Relaxed structures from a DFT study of the etch step *GaCl + Cl2(g) → *GaCl-Cl + Cl (on 1 N) (Cl2 splitting its Cl-Cl bond; once the site has reacted with 1 Cl2) on bare GaN(10-10)

They can include metastable forms and reference structures, such as a clean host or a free molecule. Learned potentials proposed many of the starting structures, and made any amorphous part.

A slab (Cl2Ga48N48), relaxed in r2SCAN+rVV10 with the first 48 atoms held:
98
Lattice="10.8451 0 0 -4.9375 9.0948 0 0 0 25" pbc="T T F"
N 8.517 0.959 6
N 0.464 2.475 6
N 3.256 3.991 6
N 6.048 5.507 6
N -2.005 7.022 6
N 0.787 8.538 6
Ga 1.319 0.9 6.248
Ga 4.111 2.416 6.248
Ga 6.903 3.932 6.249
Ga -1.15 5.448 6.248
Ga 1.642 6.963 6.248
Ga 4.434 8.479 6.248
Ga 6.825 0.746 6.797
Ga -1.228 2.262 6.797
Ga 1.564 3.777 6.797
Ga 4.356 5.293 6.797
Ga -3.697 6.809 6.797
Ga -0.904 8.325 6.797
N 3.105 0.939 6.881
N 5.897 2.455 6.882
N -2.155 3.97 6.882
N 0.637 5.486 6.881
N 3.429 7.002 6.881
N -4.624 8.518 6.881
N 7.118 0.207 8.729
N -0.935 1.723 8.729
N 1.857 3.238 8.729
N 4.649 4.754 8.729
N -3.404 6.27 8.729
N -0.612 7.786 8.729
Ga -0.011 0.02 8.779
Ga 2.781 1.536 8.779
Ga 5.574 3.052 8.779
Ga -2.48 4.567 8.779
Ga 0.313 6.083 8.779
Ga 3.105 7.599 8.779
N 1.699 0.199 9.649
Ga 8.215 1.515 9.622
N 4.491 1.715 9.649
Ga 0.163 3.03 9.622
N 7.283 3.232 9.65
Ga 2.955 4.546 9.622
N -0.77 4.747 9.649
Ga 5.747 6.062 9.622
N 2.023 6.262 9.649
Ga -2.306 7.577 9.622
N 4.815 7.778 9.649
Ga 0.486 9.093 9.622
Ga 1.391 0.767 11.488
N 8.518 0.956 11.48
Ga 4.194 2.275 11.499
N 0.463 2.477 11.479
Ga 6.977 3.794 11.51
N 3.258 3.988 11.48
Ga -1.073 5.306 11.509
N 6.054 5.514 11.486
Ga 1.718 6.826 11.51
N -2.003 7.018 11.473
Ga 4.507 8.333 11.499
N 0.778 8.537 11.487
Ga -1.253 2.31 12.346
Ga 1.538 3.825 12.346
Ga 6.804 0.775 12.352
N 3.086 0.946 12.384
N 5.88 2.479 12.402
N 8.668 4.005 12.401
Ga 4.343 5.327 12.352
N 0.62 5.524 12.401
Ga -3.683 6.83 12.383
N 3.418 7.03 12.401
Ga -0.929 8.325 12.383
N -4.62 8.538 12.384
Ga 2.864 1.557 14.227
N 9.916 1.685 14.218
N 1.885 3.213 14.218
Ga 5.834 9.057 14.227
N 7.13 0.178 14.251
Ga 5.595 3.021 14.339
Ga -2.454 4.548 14.347
N 4.667 4.729 14.251
Ga 0.315 6.051 14.347
N -3.37 6.287 14.262
Ga 3.119 7.564 14.338
N -0.644 7.766 14.263
Ga 5.342 0.116 14.89
Ga 8.136 1.66 14.876
Ga 0.115 3.118 14.928
Ga 2.875 4.692 14.876
Ga 5.693 6.194 14.89
N 1.676 0.242 15.087
N 4.493 1.704 15.124
N 7.285 3.236 15.124
N -0.744 4.701 15.098
N 2.018 6.263 15.124
N 4.823 7.771 15.124
Ga -2.308 7.58 15.238
Cl 1.251 1.024 16.623
Cl -2.08 7.15 17.333

A slab (Cl4Ga48N48), relaxed in r2SCAN+rVV10 with the first 48 atoms held:
100
Lattice="10.8451 0 0 -4.9375 9.0948 0 0 0 25" pbc="T T F"
N 8.517 0.959 6
N 0.464 2.475 6
N 3.256 3.991 6
N 6.048 5.507 6
N -2.005 7.022 6
N 0.787 8.538 6
Ga 1.319 0.9 6.248
Ga 4.111 2.416 6.248
Ga 6.903 3.932 6.249
Ga -1.15 5.448 6.248
Ga 1.642 6.963 6.248
Ga 4.434 8.479 6.248
Ga 6.825 0.746 6.797
Ga -1.228 2.262 6.797
Ga 1.564 3.777 6.797
Ga 4.356 5.293 6.797
Ga -3.697 6.809 6.797
Ga -0.904 8.325 6.797
N 3.105 0.939 6.881
N 5.897 2.455 6.882
N -2.155 3.97 6.882
N 0.637 5.486 6.881
N 3.429 7.002 6.881
N -4.624 8.518 6.881
N 7.118 0.207 8.729
N -0.935 1.723 8.729
N 1.857 3.238 8.729
N 4.649 4.754 8.729
N -3.404 6.27 8.729
N -0.612 7.786 8.729
Ga -0.011 0.02 8.779
Ga 2.781 1.536 8.779
Ga 5.574 3.052 8.779
Ga -2.48 4.567 8.779
Ga 0.313 6.083 8.779
Ga 3.105 7.599 8.779
N 1.699 0.199 9.649
Ga 8.215 1.515 9.622
N 4.491 1.715 9.649
Ga 0.163 3.03 9.622
N 7.283 3.232 9.65
Ga 2.955 4.546 9.622
N -0.77 4.747 9.649
Ga 5.747 6.062 9.622
N 2.023 6.262 9.649
Ga -2.306 7.577 9.622
N 4.815 7.778 9.649
Ga 0.486 9.093 9.622
Ga 1.398 0.767 11.484
N 8.518 0.96 11.484
Ga 4.19 2.282 11.498
N 0.469 2.483 11.476
Ga 6.969 3.806 11.501
N 3.264 3.992 11.477
Ga -1.075 5.313 11.507
N 6.058 5.517 11.483
Ga 1.713 6.821 11.506
N -2.018 7.012 11.48
Ga 4.51 8.329 11.497
N 0.771 8.534 11.478
Ga 6.797 0.764 12.341
Ga -1.242 2.311 12.337
N 3.092 0.95 12.388
N 5.895 2.484 12.419
Ga 1.551 3.827 12.353
N 8.654 4.001 12.424
Ga 4.357 5.336 12.372
N 0.614 5.517 12.404
Ga -3.701 6.818 12.43
N 3.412 7.027 12.377
Ga -0.935 8.318 12.378
N -4.61 8.536 12.36
N 7.099 0.137 14.222
Ga 2.859 1.551 14.234
N -0.877 1.685 14.188
N 1.895 3.215 14.226
N 4.673 4.757 14.22
N -0.645 7.759 14.245
Ga 5.863 9.018 14.199
Ga 5.502 3.034 14.298
Ga -2.409 4.632 14.309
N -3.404 6.296 14.313
Ga 3.135 7.524 14.31
Ga 0.325 6.05 14.356
Ga 8.25 1.447 14.846
Ga 5.326 0.097 14.903
Ga 0.137 3.116 14.944
Ga 2.908 4.688 14.902
N 7.334 3.149 15.004
N 1.683 0.237 15.089
N 4.497 1.699 15.136
N -0.74 4.694 15.122
N 2.023 6.25 15.119
N 4.802 7.812 15.088
Ga 5.675 6.163 15.212
Ga -2.299 7.577 15.258
Cl 1.23 1.03 16.61
Cl 7.574 2.729 16.75
Cl 5.726 5.329 17.229
Cl -1.787 7.324 17.329

A slab (Cl4Ga48N48), relaxed in r2SCAN+rVV10 with the first 48 atoms held:
100
Lattice="10.8451 0 0 -4.9375 9.0948 0 0 0 25" pbc="T T F"
N 8.517 0.959 6
N 0.464 2.475 6
N 3.256 3.991 6
N 6.048 5.507 6
N -2.005 7.022 6
N 0.787 8.538 6
Ga 1.319 0.9 6.248
Ga 4.111 2.416 6.248
Ga 6.903 3.932 6.249
Ga -1.15 5.448 6.248
Ga 1.642 6.963 6.248
Ga 4.434 8.479 6.248
Ga 6.825 0.746 6.797
Ga -1.228 2.262 6.797
Ga 1.564 3.777 6.797
Ga 4.356 5.293 6.797
Ga -3.697 6.809 6.797
Ga -0.904 8.325 6.797
N 3.105 0.939 6.881
N 5.897 2.455 6.882
N -2.155 3.97 6.882
N 0.637 5.486 6.881
N 3.429 7.002 6.881
N -4.624 8.518 6.881
N 7.118 0.207 8.729
N -0.935 1.723 8.729
N 1.857 3.238 8.729
N 4.649 4.754 8.729
N -3.404 6.27 8.729
N -0.612 7.786 8.729
Ga -0.011 0.02 8.779
Ga 2.781 1.536 8.779
Ga 5.574 3.052 8.779
Ga -2.48 4.567 8.779
Ga 0.313 6.083 8.779
Ga 3.105 7.599 8.779
N 1.699 0.199 9.649
Ga 8.215 1.515 9.622
N 4.491 1.715 9.649
Ga 0.163 3.03 9.622
N 7.283 3.232 9.65
Ga 2.955 4.546 9.622
N -0.77 4.747 9.649
Ga 5.747 6.062 9.622
N 2.023 6.262 9.649
Ga -2.306 7.577 9.622
N 4.815 7.778 9.649
Ga 0.486 9.093 9.622
Ga 1.392 0.767 11.487
N 8.519 0.957 11.482
Ga 4.192 2.276 11.498
N 0.463 2.477 11.48
Ga 6.976 3.795 11.51
N 3.257 3.989 11.479
Ga -1.073 5.308 11.507
N 6.055 5.517 11.489
Ga 1.716 6.825 11.507
N -2.005 7.019 11.473
Ga 4.508 8.334 11.497
N 0.779 8.537 11.484
Ga -1.254 2.313 12.346
Ga 1.539 3.825 12.349
Ga 6.802 0.777 12.35
N 3.084 0.947 12.386
N 5.879 2.478 12.397
N 8.668 4.007 12.399
Ga 4.347 5.323 12.357
N 0.621 5.522 12.4
Ga -3.682 6.826 12.396
N 3.419 7.029 12.398
Ga -0.929 8.326 12.38
N -4.621 8.537 12.387
Ga 2.865 1.555 14.23
N 9.916 1.691 14.221
N 1.886 3.212 14.222
N 4.661 4.719 14.238
N -0.639 7.767 14.249
Ga 5.853 9.077 14.216
N 7.126 0.181 14.251
Ga 5.589 3.014 14.334
Ga -2.448 4.548 14.346
Ga 0.315 6.052 14.346
N -3.361 6.289 14.274
Ga 3.093 7.559 14.313
Ga 5.338 0.112 14.896
Ga 8.132 1.664 14.874
Ga 0.117 3.122 14.935
Ga 2.88 4.689 14.886
Ga 5.724 6.123 14.944
N 4.823 7.758 15.047
N 1.678 0.236 15.094
N 4.492 1.7 15.125
N 7.282 3.239 15.113
N -0.742 4.702 15.1
N 2.018 6.261 15.124
Ga -2.29 7.578 15.249
Cl 1.247 1.017 16.63
Cl 5.221 6.735 17.172
Cl -1.907 7.229 17.33
Cl 5.68 5.514 18.883

A slab (Cl4Ga48N48), relaxed in r2SCAN+rVV10 with the first 48 atoms held:
100
Lattice="10.8451 0 0 -4.9375 9.0948 0 0 0 25" pbc="T T F"
N 8.517 0.959 6
N 0.464 2.475 6
N 3.256 3.991 6
N 6.048 5.507 6
N -2.005 7.022 6
N 0.787 8.538 6
Ga 1.319 0.9 6.248
Ga 4.111 2.416 6.248
Ga 6.903 3.932 6.249
Ga -1.15 5.448 6.248
Ga 1.642 6.963 6.248
Ga 4.434 8.479 6.248
Ga 6.825 0.746 6.797
Ga -1.228 2.262 6.797
Ga 1.564 3.777 6.797
Ga 4.356 5.293 6.797
Ga -3.697 6.809 6.797
Ga -0.904 8.325 6.797
N 3.105 0.939 6.881
N 5.897 2.455 6.882
N -2.155 3.97 6.882
N 0.637 5.486 6.881
N 3.429 7.002 6.881
N -4.624 8.518 6.881
N 7.118 0.207 8.729
N -0.935 1.723 8.729
N 1.857 3.238 8.729
N 4.649 4.754 8.729
N -3.404 6.27 8.729
N -0.612 7.786 8.729
Ga -0.011 0.02 8.779
Ga 2.781 1.536 8.779
Ga 5.574 3.052 8.779
Ga -2.48 4.567 8.779
Ga 0.313 6.083 8.779
Ga 3.105 7.599 8.779
N 1.699 0.199 9.649
Ga 8.215 1.515 9.622
N 4.491 1.715 9.649
Ga 0.163 3.03 9.622
N 7.283 3.232 9.65
Ga 2.955 4.546 9.622
N -0.77 4.747 9.649
Ga 5.747 6.062 9.622
N 2.023 6.262 9.649
Ga -2.306 7.577 9.622
N 4.815 7.778 9.649
Ga 0.486 9.093 9.622
Ga 1.387 0.761 11.484
N 8.512 0.953 11.476
Ga 4.196 2.271 11.497
N 0.455 2.475 11.477
Ga 6.984 3.795 11.507
N 3.255 3.99 11.484
Ga -1.078 5.312 11.507
N 6.06 5.518 11.479
Ga 1.712 6.839 11.5
N -1.989 7.028 11.481
Ga 4.503 8.339 11.498
N 0.774 8.536 11.482
Ga 1.531 3.816 12.338
Ga 4.356 5.326 12.342
Ga 6.79 0.769 12.371
N 3.082 0.937 12.36
Ga 9.583 2.3 12.353
N 5.886 2.483 12.377
N -2.169 4.006 12.404
N 0.63 5.533 12.423
Ga -3.674 6.831 12.379
N 3.406 7.02 12.418
Ga -0.909 8.334 12.429
N -4.626 8.535 12.388
N 7.104 0.188 14.217
Ga 2.88 1.512 14.198
N 9.909 1.677 14.226
N 1.857 3.17 14.19
N 4.716 4.732 14.224
N -3.363 6.284 14.247
Ga 5.841 9.058 14.234
Ga 5.619 2.985 14.31
Ga 0.219 6.059 14.307
Ga 3.159 7.65 14.297
N -0.633 7.799 14.313
Ga -2.459 4.538 14.356
Ga 2.99 4.483 14.848
Ga 8.121 1.63 14.903
Ga 0.105 3.098 14.944
Ga 5.716 6.196 14.902
N 2.062 6.178 15.002
N 1.677 0.234 15.089
N 4.472 1.74 15.083
N 7.293 3.224 15.119
N -0.741 4.693 15.122
N 4.825 7.765 15.136
Ga 5.38 0.113 15.21
Ga -2.309 7.572 15.259
Cl 1.259 1.047 16.61
Cl 2.277 5.755 16.75
Cl 1.128 8.727 17.227
Cl -2.354 7.013 17.331
